Relaxed structures: Im-3m Fe(110) on Fm-3m CoSi2(111)

12 cells of Fe(110) on 6 of CoSi2(111), with [1-1-1] along [10-1]; the film is strained by +4.9% and +0.9% in the plane and −3.2% along its normal. The learned potential PET-MAD placed the film on the substrate, for up to three pairs of terminations. DFT then relaxed up to 6 Å on each side of the interface, with the rest of the substrate held and the rest of the film rigid, and the same atoms of each slab alone.

The strained slab of Im-3m Fe(110) alone (Fe72), relaxed in r2SCAN+rVV10:
72
Lattice="-7.5065 0 0 1.8766 -9.7513 0 0 0 23.04" pbc="T T F"
Fe -5.759 -7.407 6.678
Fe -3.257 -7.407 6.678
Fe -0.755 -7.407 6.678
Fe -4.977 -4.97 6.678
Fe -2.475 -4.97 6.678
Fe 0.027 -4.97 6.678
Fe -6.697 -2.532 6.678
Fe -4.195 -2.532 6.678
Fe -1.693 -2.532 6.678
Fe -5.915 -0.094 6.678
Fe -3.413 -0.094 6.678
Fe -0.911 -0.094 6.678
Fe -4.899 -8.626 8.587
Fe -2.397 -8.626 8.587
Fe 0.105 -8.626 8.587
Fe -4.117 -6.189 8.587
Fe -1.615 -6.189 8.587
Fe 0.887 -6.189 8.587
Fe -5.837 -3.751 8.587
Fe -3.335 -3.751 8.587
Fe -0.833 -3.751 8.587
Fe -5.055 -1.313 8.587
Fe -2.553 -1.313 8.587
Fe -0.051 -1.313 8.587
Fe -5.759 -7.407 10.556
Fe -3.257 -7.407 10.556
Fe -0.755 -7.407 10.556
Fe -4.977 -4.97 10.556
Fe -2.475 -4.97 10.556
Fe 0.027 -4.97 10.556
Fe -6.697 -2.532 10.556
Fe -4.195 -2.532 10.556
Fe -1.693 -2.532 10.556
Fe -5.916 -0.094 10.556
Fe -3.413 -0.094 10.556
Fe -0.911 -0.094 10.556
Fe -4.899 -8.626 12.497
Fe -2.397 -8.626 12.497
Fe 0.106 -8.626 12.497
Fe -4.117 -6.188 12.497
Fe -1.615 -6.188 12.497
Fe 0.887 -6.188 12.497
Fe -5.837 -3.751 12.497
Fe -3.335 -3.751 12.497
Fe -0.833 -3.751 12.497
Fe -5.055 -1.313 12.497
Fe -2.553 -1.313 12.497
Fe -0.051 -1.313 12.497
Fe -5.759 -7.407 14.452
Fe -3.257 -7.407 14.452
Fe -0.755 -7.407 14.452
Fe -4.977 -4.97 14.452
Fe -2.475 -4.97 14.452
Fe 0.027 -4.97 14.452
Fe -6.697 -2.532 14.452
Fe -4.195 -2.532 14.452
Fe -1.693 -2.532 14.452
Fe -5.915 -0.094 14.452
Fe -3.413 -0.094 14.452
Fe -0.911 -0.094 14.452
Fe -4.899 -8.626 16.406
Fe -2.397 -8.626 16.406
Fe 0.106 -8.626 16.406
Fe -4.117 -6.188 16.406
Fe -1.615 -6.188 16.406
Fe 0.887 -6.188 16.406
Fe -5.837 -3.751 16.406
Fe -3.335 -3.751 16.406
Fe -0.833 -3.751 16.406
Fe -5.055 -1.313 16.406
Fe -2.553 -1.313 16.406
Fe -0.051 -1.313 16.406
